Relaxed point defects in Ir2Si3S3 (R-3)

Each is one defect in a periodic cell, named by the atoms that it adds and removes. Nearby atoms may have rearranged, and its site needn't be the most stable one. Unless it was free, the lattice is the bulk crystal's, which may come from another functional.

One Ir vacancy (Ir15S24Si24, charge +3), loosely relaxed in r2SCAN+rVV10:
63
Lattice="-5.7385 -9.9394 0 -11.4771 0 0 0 -6.6263 -9.4907" pbc="T T T"
S -6.971 -11.562 -9.481
S -3.707 -10.193 -9.473
S -6.53 -8.059 -9.472
S -14.361 -15.815 -8.43
S -7.82 -14.454 -8.43
S -12.251 -9.491 -8.433
Ir -11.481 -13.256 -8.267
Ir -5.685 -13.248 -8.259
Ir -8.642 -8.322 -8.258
Ir -2.875 -8.231 -8.254
Si -3.747 -11.927 -8.055
Si -8.463 -10.663 -8.062
Si -5 -7.223 -8.06
Si -15.769 -14.657 -7.201
Si -10.553 -8.843 -7.205
Si -2.382 -6.305 -7.216
Si -9.522 -13.395 -7.031
Si -12.335 -11.488 -7.029
Si -6.842 -4.94 -7.031
Si -6.527 -12.723 -6.125
Si -2.922 -9.229 -6.116
Si -7.759 -7.865 -6.122
Ir -8.564 -11.63 -5.948
Ir -14.339 -11.541 -5.939
Ir -5.791 -6.653 -5.949
S -10.706 -10.501 -5.74
S -3.744 -5.348 -5.744
S -8.504 -4.015 -5.743
S -12.195 -4.73 -4.866
S -12.755 -8.222 -4.84
S -9.451 -6.937 -4.831
S -4.982 -11.848 -4.749
S -7.766 -9.638 -4.749
S -4.46 -8.328 -4.741
S -13.537 -11.161 -3.682
S -6.51 -6.151 -3.685
S -2.884 -2.574 -3.688
Ir -11.422 -9.913 -3.537
Ir -5.738 -9.939 -3.506
Ir -2.866 -5.019 -3.55
Ir -8.639 -4.942 -3.543
Si -9.475 -8.646 -3.351
Si -14.226 -7.34 -3.352
Si -10.711 -3.89 -3.357
Si -10.314 -11.628 -2.462
Si -4.899 -5.123 -2.464
Si -7.717 -3.123 -2.46
Si -15.241 -10.138 -2.284
Si -6.554 -8.13 -2.286
Si -1.152 -1.615 -2.285
Si -8.705 -5.951 -1.454
Si -13.443 -4.575 -1.457
Si -12.276 -9.358 -1.447
Ir -14.32 -8.315 -1.21
Ir -8.59 -8.24 -1.21
Ir -11.517 -3.332 -1.219
Ir -5.73 -3.312 -1.233
S -8.58 -10.679 -1.062
S -4.958 -7.095 -1.07
S -9.413 -2.091 -1.061
S -10.727 -8.558 -0.017
S -13.528 -6.303 -0.013
S -10.171 -5.013 -0.009

One Ir vacancy (Ir15S24Si24, charge -1), relaxed in r2SCAN+rVV10:
63
Lattice="-5.7385 -9.9394 0 -11.4771 0 0 0 -6.6263 -9.4907" pbc="T T T"
S -13.522 -12.941 -9.454
S -3.749 -10.193 -9.371
S -7.785 -14.463 -8.457
S -12.26 -9.472 -8.452
S -8.625 -5.901 -8.437
Ir -5.67 -13.232 -8.274
Ir -8.635 -8.354 -8.3
Ir -2.899 -8.219 -8.266
Ir -11.478 -13.252 -8.24
Si -8.515 -10.654 -8.081
Si -4.949 -7.171 -8.068
Si -3.75 -11.991 -8.015
Si -16.055 -14.947 -7.203
Si -10.667 -8.429 -7.214
Si -2.011 -6.389 -7.189
Si -9.488 -13.484 -7.026
Si -12.291 -11.429 -7.023
Si -6.902 -4.935 -7.032
Si -6.53 -12.737 -6.158
Si -2.933 -9.223 -6.166
Si -7.749 -7.885 -6.188
Ir -8.567 -11.642 -5.975
Ir -5.817 -6.655 -5.979
Ir -11.48 -6.612 -5.997
Ir -14.314 -11.529 -5.932
S -3.662 -5.421 -5.854
S -14.318 -13.99 -5.803
S -10.71 -10.389 -5.799
S -7.791 -9.634 -4.763
S -4.513 -8.37 -4.8
S -12.241 -4.684 -4.761
S -4.988 -11.859 -4.747
S -12.838 -8.144 -4.689
S -9.439 -6.924 -4.743
S -8.606 -12.484 -3.684
S -13.534 -11.153 -3.68
S -6.44 -6.143 -3.676
Ir -11.427 -9.892 -3.529
Ir -5.751 -9.946 -3.509
Ir -8.611 -4.931 -3.546
Si -10.709 -3.907 -3.36
Si -9.473 -8.671 -3.32
Si -3.071 -7.323 -3.31
Si -10.264 -11.612 -2.507
Si -7.654 -3.132 -2.498
Si -4.412 -5.257 -2.361
Si -15.254 -10.155 -2.281
Si -6.557 -8.075 -2.336
Si -1.207 -1.639 -2.328
Si -12.266 -9.386 -1.428
Si -8.669 -5.921 -1.446
Si -2.2 -4.522 -1.326
Ir -11.601 -3.372 -1.257
Ir -5.648 -3.319 -1.301
Ir -14.321 -8.344 -1.197
Ir -8.571 -8.215 -1.22
S -9.445 -2.127 -1.07
S -4.934 -7.124 -1.02
S -2.837 -0.728 -1.042
S -10.72 -8.539 -0.012
S -10.197 -5.031 -0.025
S -6.988 -4.922 -0.041
S -6.484 -1.44 -0.034

One Ir vacancy (Ir15S24Si24, charge -3), loosely relaxed in r2SCAN+rVV10:
63
Lattice="-5.7385 -9.9394 0 -11.4771 0 0 0 -6.6263 -9.4907" pbc="T T T"
S -13.531 -12.943 -9.393
S -3.773 -10.213 -9.391
S -12.277 -9.502 -8.475
S -7.786 -14.479 -8.449
S -8.633 -5.914 -8.401
Ir -5.674 -13.237 -8.273
Ir -8.639 -8.366 -8.29
Ir -2.912 -8.232 -8.267
Ir -11.477 -13.265 -8.216
Si -8.527 -10.663 -8.078
Si -4.958 -7.186 -8.062
Si -3.758 -11.948 -8.039
Si -16.058 -14.951 -7.201
Si -10.685 -8.457 -7.227
Si -2.012 -6.422 -7.189
Si -9.482 -13.51 -7.016
Si -12.31 -11.433 -7.029
Si -6.913 -4.941 -7.014
Si -6.514 -12.726 -6.167
Si -7.755 -7.891 -6.185
Si -2.97 -9.204 -6.132
Ir -8.569 -11.655 -5.973
Ir -5.825 -6.662 -5.98
Ir -11.475 -6.637 -6.015
Ir -14.319 -11.527 -5.935
S -3.656 -5.448 -5.852
S -14.332 -13.984 -5.798
S -10.711 -10.411 -5.806
S -4.547 -8.39 -4.862
S -7.801 -9.644 -4.756
S -12.205 -4.663 -4.818
S -4.988 -11.847 -4.746
S -12.826 -8.184 -4.706
S -9.445 -6.937 -4.745
S -13.536 -11.144 -3.689
S -6.461 -6.15 -3.656
S -2.88 -2.569 -3.676
Ir -11.426 -9.9 -3.534
Ir -5.753 -9.949 -3.503
Ir -8.628 -4.93 -3.544
Si -10.709 -3.891 -3.377
Si -9.478 -8.684 -3.319
Si -14.138 -6.769 -3.023
Si -10.285 -11.638 -2.5
Si -7.698 -3.112 -2.481
Si -4.628 -5.249 -2.371
Si -15.226 -10.061 -2.316
Si -6.548 -8.107 -2.313
Si -1.204 -1.655 -2.324
Si -13.466 -4.798 -1.634
Si -12.279 -9.346 -1.442
Si -8.681 -5.932 -1.445
Ir -11.583 -3.39 -1.28
Ir -5.701 -3.33 -1.29
Ir -14.308 -8.289 -1.163
Ir -8.576 -8.229 -1.219
S -9.43 -2.078 -1.086
S -4.962 -7.164 -1.002
S -2.85 -0.754 -1.044
S -10.72 -8.545 -0.003
S -10.204 -5.039 -0.023
S -7.009 -4.935 -0.034
S -6.494 -1.417 -0.019

One Ir vacancy (Ir15S24Si24, charge +2, atomic moments summing to 0.6 μB), loosely relaxed in r2SCAN+rVV10:
63
Lattice="-5.7385 -9.9394 0 -11.4771 0 0 0 -6.6263 -9.4907" pbc="T T T"
S -3.71 -10.209 -9.467
S -6.522 -8.055 -9.475
S -14.333 -15.808 -8.454
S -7.802 -14.459 -8.43
S -12.247 -9.486 -8.42
Ir -11.474 -13.254 -8.259
Ir -5.667 -13.242 -8.27
Ir -8.637 -8.301 -8.262
Ir -2.871 -8.236 -8.254
Si -3.74 -11.969 -8.051
Si -8.472 -10.646 -8.065
Si -4.99 -7.217 -8.058
Si -15.917 -14.832 -7.183
Si -10.559 -8.769 -7.183
Si -2.324 -6.319 -7.206
Si -9.509 -13.399 -7.03
Si -12.327 -11.486 -7.019
Si -6.875 -4.937 -7.034
Si -6.517 -12.73 -6.138
Si -2.927 -9.241 -6.123
Si -7.765 -7.853 -6.126
Ir -8.553 -11.626 -5.953
Ir -5.793 -6.65 -5.954
Ir -14.337 -11.549 -5.94
S -10.695 -10.483 -5.751
S -8.55 -4.041 -5.776
S -3.734 -5.351 -5.75
S -12.752 -8.22 -4.851
S -7.761 -9.632 -4.752
S -9.469 -6.957 -4.819
S -12.218 -4.721 -4.818
S -4.982 -11.849 -4.748
S -4.455 -8.322 -4.747
S -8.62 -12.503 -3.687
S -13.533 -11.166 -3.689
S -6.514 -6.151 -3.69
Ir -11.415 -9.915 -3.539
Ir -5.732 -9.931 -3.507
Ir -2.872 -5.005 -3.545
Ir -8.652 -4.936 -3.545
Si -14.221 -7.326 -3.359
Si -10.717 -3.886 -3.35
Si -9.468 -8.647 -3.342
Si -10.313 -11.629 -2.461
Si -4.905 -5.125 -2.465
Si -7.721 -3.126 -2.465
Si -15.229 -10.133 -2.293
Si -6.547 -8.121 -2.282
Si -1.15 -1.606 -2.284
Si -12.263 -9.357 -1.449
Si -8.704 -5.941 -1.449
Si -13.449 -4.563 -1.447
Ir -14.298 -8.313 -1.231
Ir -8.583 -8.238 -1.205
Ir -11.518 -3.317 -1.211
Ir -5.734 -3.312 -1.237
S -4.948 -7.092 -1.062
S -9.408 -2.082 -1.062
S -2.842 -0.739 -1.059
S -10.722 -8.555 -0.01
S -13.515 -6.304 -0.014
S -10.177 -5.007 -0.005
S -6.994 -4.931 -0.001

One Ir vacancy (Ir15S24Si24, charge -2, atomic moments summing to 0.6 μB), loosely relaxed in r2SCAN+rVV10:
63
Lattice="-5.7385 -9.9394 0 -11.4771 0 0 0 -6.6263 -9.4907" pbc="T T T"
S -13.515 -12.952 -9.365
S -12.252 -9.493 -8.462
S -7.791 -14.493 -8.443
S -8.631 -5.914 -8.441
Ir -5.682 -13.24 -8.271
Ir -8.626 -8.367 -8.301
Ir -2.894 -8.256 -8.295
Ir -11.464 -13.264 -8.211
Si -8.519 -10.663 -8.059
Si -4.944 -7.207 -8.083
Si -3.749 -11.98 -8.036
Si -16.056 -14.958 -7.21
Si -10.665 -8.456 -7.223
Si -2.01 -6.445 -7.189
Si -9.474 -13.521 -7
Si -12.293 -11.434 -7.013
Si -6.9 -4.943 -7.017
Si -6.515 -12.737 -6.154
Si -7.747 -7.907 -6.197
Si -2.952 -9.2 -6.136
Ir -8.566 -11.669 -5.956
Ir -5.817 -6.677 -6.003
Ir -11.465 -6.645 -6.022
Ir -14.317 -11.528 -5.941
S -10.7 -10.41 -5.799
S -3.65 -5.473 -5.839
S -8.587 -4.054 -5.806
S -4.547 -8.396 -4.877
S -7.798 -9.65 -4.758
S -9.442 -6.941 -4.753
S -12.206 -4.684 -4.795
S -4.982 -11.851 -4.749
S -12.825 -8.166 -4.718
S -13.538 -11.136 -3.694
S -6.512 -6.19 -3.696
S -2.866 -2.595 -3.654
Ir -5.749 -9.95 -3.508
Ir -11.434 -9.891 -3.544
Ir -8.638 -4.932 -3.544
Si -10.705 -3.882 -3.373
Si -9.487 -8.678 -3.322
Si -2.765 -6.528 -2.91
Si -10.286 -11.631 -2.516
Si -7.71 -3.108 -2.486
Si -4.868 -5.314 -2.439
Si -15.219 -10.036 -2.323
Si -6.569 -8.157 -2.299
Si -1.192 -1.645 -2.321
Si -12.28 -9.31 -1.459
Si -13.417 -4.702 -1.474
Si -8.687 -5.935 -1.441
Ir -11.54 -3.358 -1.255
Ir -5.694 -3.352 -1.315
Ir -14.313 -8.236 -1.154
Ir -8.59 -8.236 -1.215
S -9.414 -2.062 -1.091
S -2.851 -0.755 -1.056
S -5.002 -7.174 -0.996
S -10.723 -8.546 -0.002
S -10.186 -5.032 -0.008
S -7.009 -4.934 -0.02
S -3.688 -3.651 -0.024
S -6.478 -1.427 -0.045

One Si vacancy (Ir16S24Si23, charge -2, atomic moments summing to 1.5 μB), loosely relaxed in r2SCAN+rVV10:
63
Lattice="-5.7385 -9.9394 0 -11.4771 0 0 0 -6.6263 -9.4907" pbc="T T T"
S -7.01 -11.556 -9.487
S -3.688 -10.232 -9.473
S -6.472 -8.001 -9.478
S -14.356 -15.826 -8.457
S -7.804 -14.577 -8.365
S -12.244 -9.452 -8.442
Ir -5.681 -13.251 -8.282
Ir -11.471 -13.246 -8.261
Ir -8.613 -8.347 -8.298
Ir -2.905 -8.275 -8.309
Si -3.749 -11.994 -8.063
Si -8.516 -10.647 -8.06
Si -4.896 -7.166 -8.024
Si -16.061 -14.974 -7.225
Si -10.64 -8.427 -7.216
Si -9.438 -13.525 -7.056
Si -12.29 -11.438 -7.037
Si -6.893 -4.917 -7.034
Si -6.544 -12.73 -6.199
Si -2.954 -9.215 -6.212
Si -7.733 -7.893 -6.185
Ir -8.565 -11.647 -5.97
Ir -14.324 -11.527 -5.957
Ir -11.395 -6.644 -5.971
Ir -5.823 -6.63 -5.955
S -14.31 -13.982 -5.801
S -10.695 -10.422 -5.806
S -3.867 -5.244 -5.675
S -4.993 -11.858 -4.772
S -7.783 -9.634 -4.756
S -4.454 -8.31 -4.756
S -12.757 -8.204 -4.786
S -12.249 -4.729 -4.779
S -9.436 -6.932 -4.731
S -8.618 -12.504 -3.691
S -13.538 -11.153 -3.704
S -6.525 -6.16 -3.671
Ir -11.41 -9.917 -3.539
Ir -5.741 -9.934 -3.508
Ir -2.895 -5.017 -3.513
Ir -8.64 -4.923 -3.53
Si -9.469 -8.67 -3.296
Si -14.254 -7.313 -3.339
Si -10.704 -3.875 -3.339
Si -10.298 -11.617 -2.458
Si -7.714 -3.107 -2.461
Si -4.915 -5.131 -2.441
Si -15.229 -10.133 -2.303
Si -6.566 -8.123 -2.276
Si -1.166 -1.612 -2.289
Si -12.248 -9.378 -1.432
Si -8.68 -5.93 -1.418
Si -13.466 -4.576 -1.433
Ir -14.302 -8.326 -1.23
Ir -8.585 -8.215 -1.194
Ir -11.531 -3.323 -1.223
Ir -5.73 -3.303 -1.243
S -4.961 -7.106 -1.054
S -9.408 -2.08 -1.062
S -2.836 -0.737 -1.043
S -10.711 -8.533 -0.013
S -13.505 -6.316 -0.016
S -10.189 -5.01 -0.006

One Si vacancy (Ir16S24Si23, charge -4), relaxed in r2SCAN+rVV10:
63
Lattice="-5.7385 -9.9394 0 -11.4771 0 0 0 -6.6263 -9.4907" pbc="T T T"
S -6.459 -7.996 -9.48
S -14.367 -15.826 -8.466
S -7.836 -14.539 -8.35
S -12.268 -9.448 -8.429
Ir -11.473 -13.243 -8.271
Ir -5.688 -13.249 -8.293
Ir -2.978 -8.385 -8.335
Ir -8.606 -8.337 -8.307
Si -3.739 -12.014 -8.074
Si -8.511 -10.629 -8.056
Si -4.829 -7.171 -7.975
Si -10.668 -8.354 -7.259
Si -10.422 -5.119 -7.297
Si -9.448 -13.493 -7.063
Si -12.283 -11.428 -7.039
Si -6.903 -4.905 -7.025
Si -6.54 -12.744 -6.197
Si -2.965 -9.213 -6.24
Si -7.744 -7.89 -6.18
Ir -8.551 -11.633 -5.979
Ir -14.319 -11.535 -5.964
Ir -11.32 -6.647 -5.912
Ir -5.838 -6.624 -5.945
S -10.692 -10.431 -5.805
S -8.539 -4.037 -5.783
S -4.054 -5.055 -5.574
S -4.986 -11.861 -4.773
S -7.774 -9.642 -4.757
S -4.452 -8.299 -4.761
S -12.734 -8.203 -4.791
S -12.247 -4.755 -4.821
S -9.398 -6.947 -4.682
S -8.592 -12.501 -3.681
S -13.533 -11.141 -3.707
S -6.529 -6.169 -3.648
Ir -11.395 -9.918 -3.535
Ir -5.736 -9.933 -3.499
Ir -2.87 -5.032 -3.525
Ir -8.633 -4.917 -3.513
Si -14.22 -7.321 -3.357
Si -9.45 -8.673 -3.285
Si -10.714 -3.881 -3.348
Si -10.281 -11.614 -2.452
Si -7.717 -3.09 -2.463
Si -4.893 -5.142 -2.435
Si -15.217 -10.133 -2.315
Si -6.574 -8.125 -2.272
Si -1.171 -1.608 -2.276
Si -12.24 -9.396 -1.426
Si -8.682 -5.929 -1.407
Si -13.466 -4.601 -1.439
Ir -5.733 -3.31 -1.266
Ir -14.291 -8.331 -1.242
Ir -8.589 -8.213 -1.182
Ir -11.533 -3.326 -1.224
S -4.956 -7.107 -1.059
S -9.412 -2.076 -1.072
S -2.829 -0.742 -1.011
S -3.672 -3.684 -0.058
S -10.713 -8.532 -0.014
S -13.494 -6.335 -0.023
S -10.191 -5.001 0
S -7.01 -4.917 -0.003

One Si vacancy (Ir16S24Si23, charge -1, atomic moments summing to 0.7 μB), loosely relaxed in r2SCAN+rVV10:
63
Lattice="-5.7385 -9.9394 0 -11.4771 0 0 0 -6.6263 -9.4907" pbc="T T T"
S -7.006 -11.564 -9.483
S -6.47 -8.003 -9.47
S -3.691 -10.178 -9.433
S -14.358 -15.828 -8.456
S -7.803 -14.59 -8.366
S -12.227 -9.463 -8.444
Ir -5.687 -13.259 -8.282
Ir -11.473 -13.246 -8.266
Ir -8.614 -8.352 -8.305
Ir -2.868 -8.266 -8.299
Si -3.759 -11.983 -8.052
Si -8.514 -10.655 -8.064
Si -4.891 -7.156 -8.031
Si -16.032 -14.955 -7.212
Si -10.624 -8.484 -7.208
Si -9.445 -13.527 -7.05
Si -12.293 -11.451 -7.032
Si -6.888 -4.918 -7.04
Si -6.547 -12.722 -6.2
Si -2.943 -9.218 -6.195
Si -7.713 -7.904 -6.209
Ir -8.57 -11.646 -5.969
Ir -14.326 -11.528 -5.951
Ir -11.403 -6.673 -5.988
Ir -5.817 -6.629 -5.96
S -14.314 -13.981 -5.804
S -10.697 -10.433 -5.798
S -3.853 -5.254 -5.673
S -4.997 -11.853 -4.772
S -7.785 -9.621 -4.755
S -4.455 -8.308 -4.76
S -12.769 -8.221 -4.771
S -9.469 -6.913 -4.785
S -12.258 -4.725 -4.776
S -8.624 -12.501 -3.691
S -13.533 -11.164 -3.702
S -6.532 -6.157 -3.68
Ir -11.415 -9.915 -3.537
Ir -5.742 -9.931 -3.508
Ir -2.899 -5.012 -3.506
Ir -8.651 -4.924 -3.54
Si -9.482 -8.672 -3.302
Si -14.268 -7.309 -3.331
Si -10.709 -3.867 -3.345
Si -10.298 -11.616 -2.452
Si -7.709 -3.118 -2.459
Si -4.919 -5.127 -2.435
Si -15.23 -10.133 -2.303
Si -6.565 -8.118 -2.282
Si -1.162 -1.611 -2.291
Si -12.255 -9.376 -1.43
Si -8.684 -5.928 -1.425
Si -13.451 -4.571 -1.436
Ir -14.307 -8.322 -1.226
Ir -8.586 -8.211 -1.204
Ir -11.524 -3.321 -1.223
Ir -5.728 -3.297 -1.229
S -4.965 -7.105 -1.056
S -9.402 -2.086 -1.067
S -2.826 -0.731 -1.044
S -10.71 -8.531 -0.019
S -13.518 -6.304 -0.012
S -10.187 -5.011 -0.008

One Si vacancy (Ir16S24Si23, charge -3, atomic moments summing to 0.8 μB), loosely relaxed in r2SCAN+rVV10:
63
Lattice="-5.7385 -9.9394 0 -11.4771 0 0 0 -6.6263 -9.4907" pbc="T T T"
S -6.452 -8.002 -9.467
S -14.366 -15.83 -8.466
S -12.241 -9.472 -8.443
S -7.832 -14.547 -8.348
Ir -11.475 -13.248 -8.278
Ir -5.689 -13.25 -8.289
Ir -8.613 -8.345 -8.306
Ir -2.887 -8.306 -8.297
Si -3.747 -12.001 -8.071
Si -8.514 -10.638 -8.061
Si -4.84 -7.167 -7.993
Si -10.376 -5.076 -7.258
Si -10.663 -8.408 -7.247
Si -9.446 -13.496 -7.067
Si -12.286 -11.444 -7.04
Si -6.905 -4.918 -7.043
Si -6.545 -12.738 -6.2
Si -2.93 -9.205 -6.208
Si -7.735 -7.896 -6.187
Ir -8.556 -11.633 -5.977
Ir -14.319 -11.53 -5.959
Ir -11.391 -6.665 -5.966
Ir -5.83 -6.628 -5.955
S -14.313 -13.988 -5.805
S -10.693 -10.428 -5.806
S -4.074 -5.037 -5.561
S -4.99 -11.86 -4.777
S -7.778 -9.635 -4.752
S -4.448 -8.295 -4.763
S -12.744 -8.22 -4.772
S -12.259 -4.749 -4.812
S -9.426 -6.94 -4.718
S -8.595 -12.496 -3.682
S -13.53 -11.155 -3.71
S -6.533 -6.174 -3.656
Ir -11.398 -9.92 -3.535
Ir -5.734 -9.931 -3.508
Ir -2.879 -5.025 -3.517
Ir -8.637 -4.924 -3.529
Si -10.711 -3.883 -3.353
Si -9.458 -8.669 -3.291
Si -14.237 -7.316 -3.347
Si -10.285 -11.619 -2.45
Si -7.711 -3.105 -2.464
Si -4.904 -5.141 -2.431
Si -15.22 -10.137 -2.312
Si -6.569 -8.126 -2.274
Si -1.159 -1.608 -2.281
Si -12.239 -9.39 -1.428
Si -8.68 -5.931 -1.417
Si -13.462 -4.592 -1.436
Ir -5.729 -3.309 -1.25
Ir -14.295 -8.333 -1.236
Ir -8.587 -8.214 -1.189
Ir -11.528 -3.331 -1.229
S -4.958 -7.11 -1.055
S -9.406 -2.083 -1.07
S -2.816 -0.736 -1.018
S -10.709 -8.537 -0.014
S -13.505 -6.327 -0.023
S -10.189 -5.01 -0.007
S -7.01 -4.924 0
S -3.673 -3.635 -0.016

One S vacancy (Ir16S23Si24, charge +2), loosely relaxed in r2SCAN+rVV10:
63
Lattice="-5.7385 -9.9394 0 -11.4771 0 0 0 -6.6263 -9.4907" pbc="T T T"
S -7.033 -11.546 -9.489
S -3.681 -10.299 -9.472
S -6.481 -8.031 -9.484
S -14.345 -15.749 -8.466
S -7.817 -14.478 -8.447
S -12.244 -9.464 -8.427
Ir -11.436 -13.255 -8.263
Ir -5.706 -13.207 -8.254
Ir -8.619 -8.322 -8.297
Ir -2.891 -8.249 -8.283
Si -8.524 -10.617 -8.056
Si -4.946 -7.189 -8.064
Si -3.993 -11.815 -7.857
Si -16.039 -14.925 -7.197
Si -10.643 -8.431 -7.211
Si -1.967 -6.433 -7.214
Si -12.308 -11.433 -7.059
Si -12.631 -14.847 -7.042
Si -9.499 -13.449 -7.034
Si -2.934 -9.223 -6.167
Si -7.74 -7.874 -6.188
Si -6.555 -12.714 -6.137
Ir -8.599 -11.639 -5.953
Ir -11.465 -6.624 -5.997
Ir -5.798 -6.634 -5.971
Ir -14.339 -11.531 -5.933
S -10.711 -10.406 -5.807
S -3.685 -5.405 -5.801
S -8.578 -4.047 -5.793
S -7.764 -9.643 -4.762
S -4.475 -8.332 -4.775
S -12.747 -8.241 -4.754
S -4.996 -11.871 -4.723
S -9.436 -6.932 -4.74
S -12.227 -4.725 -4.732
S -13.514 -11.175 -3.703
S -6.511 -6.159 -3.703
S -2.887 -2.581 -3.691
Ir -11.409 -9.929 -3.541
Ir -5.73 -9.938 -3.497
Ir -2.89 -5.072 -3.542
Ir -8.627 -4.933 -3.541
Si -14.299 -7.393 -3.352
Si -9.47 -8.683 -3.315
Si -10.674 -3.892 -3.31
Si -10.315 -11.636 -2.462
Si -4.934 -5.145 -2.469
Si -7.699 -3.128 -2.466
Si -15.203 -10.17 -2.327
Si -6.541 -8.115 -2.275
Si -1.15 -1.596 -2.263
Si -2.001 -4.4 -1.573
Si -12.271 -9.414 -1.441
Si -8.684 -5.937 -1.446
Ir -14.348 -8.385 -1.245
Ir -8.576 -8.233 -1.203
Ir -11.534 -3.357 -1.192
Ir -5.72 -3.327 -1.239
S -9.414 -2.09 -1.065
S -4.928 -7.069 -1.031
S -2.841 -0.742 -1.049
S -10.718 -8.533 -0.035
S -10.172 -5.021 -0.007

One S vacancy (Ir16S23Si24, charge -4), loosely relaxed in r2SCAN+rVV10:
63
Lattice="-5.7385 -9.9394 0 -11.4771 0 0 0 -6.6263 -9.4907" pbc="T T T"
S -7.001 -11.587 -9.452
S -6.475 -8.028 -9.457
S -12.254 -9.436 -8.442
S -8.628 -5.901 -8.434
Ir -5.57 -13.171 -8.323
Ir -8.631 -8.355 -8.278
Ir -2.911 -8.156 -8.27
Ir -11.447 -13.276 -8.225
Si -8.495 -10.671 -8.067
Si -3.725 -11.926 -8.046
Si -4.954 -7.148 -8.024
Si -16.13 -14.947 -7.3
Si -2.105 -6.08 -7.297
Si -10.67 -8.416 -7.229
Si -9.384 -13.648 -7.052
Si -12.274 -11.444 -7.03
Si -6.903 -4.925 -7.011
Si -6.54 -12.77 -6.288
Si -2.941 -9.191 -6.192
Si -7.756 -7.91 -6.173
Ir -8.562 -11.711 -5.995
Ir -14.29 -11.505 -5.96
Ir -11.508 -6.592 -6.043
Ir -5.846 -6.648 -5.919
S -14.323 -13.972 -5.798
S -10.685 -10.408 -5.82
S -3.771 -5.408 -5.641
S -5.005 -11.879 -4.776
S -7.774 -9.666 -4.791
S -9.466 -6.929 -4.795
S -4.458 -8.335 -4.728
S -12.764 -8.208 -4.744
S -12.24 -4.719 -4.726
S -13.556 -11.175 -3.667
S -6.532 -6.161 -3.657
S -2.9 -2.589 -3.687
Ir -11.42 -9.928 -3.565
Ir -5.738 -9.953 -3.495
Ir -2.901 -5.04 -3.483
Ir -8.648 -4.924 -3.53
Si -9.5 -8.661 -3.342
Si -14.248 -7.336 -3.297
Si -10.697 -3.86 -3.326
Si -10.325 -11.635 -2.458
Si -4.934 -5.154 -2.426
Si -7.721 -3.131 -2.442
Si -15.22 -10.147 -2.286
Si -1.168 -1.615 -2.277
Si -6.574 -8.189 -2.177
Si -12.214 -9.381 -1.423
Si -8.697 -5.985 -1.419
Si -13.456 -4.573 -1.41
Ir -8.666 -8.261 -1.295
Ir -14.278 -8.342 -1.204
Ir -11.535 -3.318 -1.206
Ir -5.743 -3.319 -1.236
S -8.578 -10.631 -1.064
S -4.953 -7.101 -1.051
S -9.4 -2.104 -1.05
S -10.642 -8.53 -0.005
S -13.467 -6.312 -0.02
S -10.183 -5.031 -0.01
S -3.633 -3.56 -0.013

One S vacancy (Ir16S23Si24, charge +1, atomic moments summing to 0.5 μB), loosely relaxed in r2SCAN+rVV10:
63
Lattice="-5.7385 -9.9394 0 -11.4771 0 0 0 -6.6263 -9.4907" pbc="T T T"
S -3.673 -10.307 -9.483
S -6.483 -8.025 -9.482
S -14.352 -15.763 -8.463
S -7.816 -14.476 -8.45
S -12.249 -9.461 -8.44
Ir -11.46 -13.251 -8.291
Ir -5.703 -13.208 -8.257
Ir -8.624 -8.323 -8.294
Ir -2.895 -8.245 -8.283
Si -8.531 -10.623 -8.06
Si -4.947 -7.182 -8.064
Si -3.976 -11.816 -7.882
Si -16.041 -14.925 -7.199
Si -10.65 -8.438 -7.211
Si -1.973 -6.426 -7.215
Si -12.643 -14.845 -7.064
Si -12.335 -11.437 -7.094
Si -9.527 -13.44 -7.039
Si -2.942 -9.216 -6.166
Si -7.735 -7.87 -6.189
Si -6.561 -12.713 -6.14
Ir -8.603 -11.638 -5.954
Ir -11.467 -6.621 -5.998
Ir -5.799 -6.622 -5.972
Ir -14.346 -11.523 -5.937
S -14.319 -13.981 -5.796
S -10.725 -10.414 -5.816
S -3.678 -5.403 -5.804
S -7.767 -9.638 -4.761
S -4.471 -8.321 -4.765
S -12.748 -8.236 -4.753
S -4.999 -11.867 -4.723
S -9.434 -6.929 -4.74
S -12.227 -4.721 -4.731
S -13.523 -11.162 -3.7
S -6.505 -6.15 -3.696
S -2.884 -2.586 -3.69
Ir -11.407 -9.927 -3.542
Ir -5.733 -9.936 -3.494
Ir -2.88 -5.048 -3.534
Ir -8.628 -4.925 -3.541
Si -9.466 -8.685 -3.319
Si -14.276 -7.356 -3.337
Si -10.68 -3.888 -3.306
Si -10.308 -11.638 -2.466
Si -4.915 -5.135 -2.463
Si -7.703 -3.115 -2.464
Si -15.216 -10.144 -2.301
Si -6.536 -8.112 -2.275
Si -1.159 -1.628 -2.275
Si -12.258 -9.389 -1.442
Si -8.683 -5.933 -1.446
Si -13.422 -4.659 -1.444
Ir -14.324 -8.355 -1.241
Ir -8.572 -8.231 -1.209
Ir -11.536 -3.358 -1.201
Ir -5.722 -3.321 -1.241
S -9.42 -2.079 -1.068
S -2.84 -0.746 -1.052
S -4.921 -7.066 -1.031
S -10.709 -8.541 -0.034
S -10.174 -5.015 -0.016
S -7.031 -4.917 -0.002
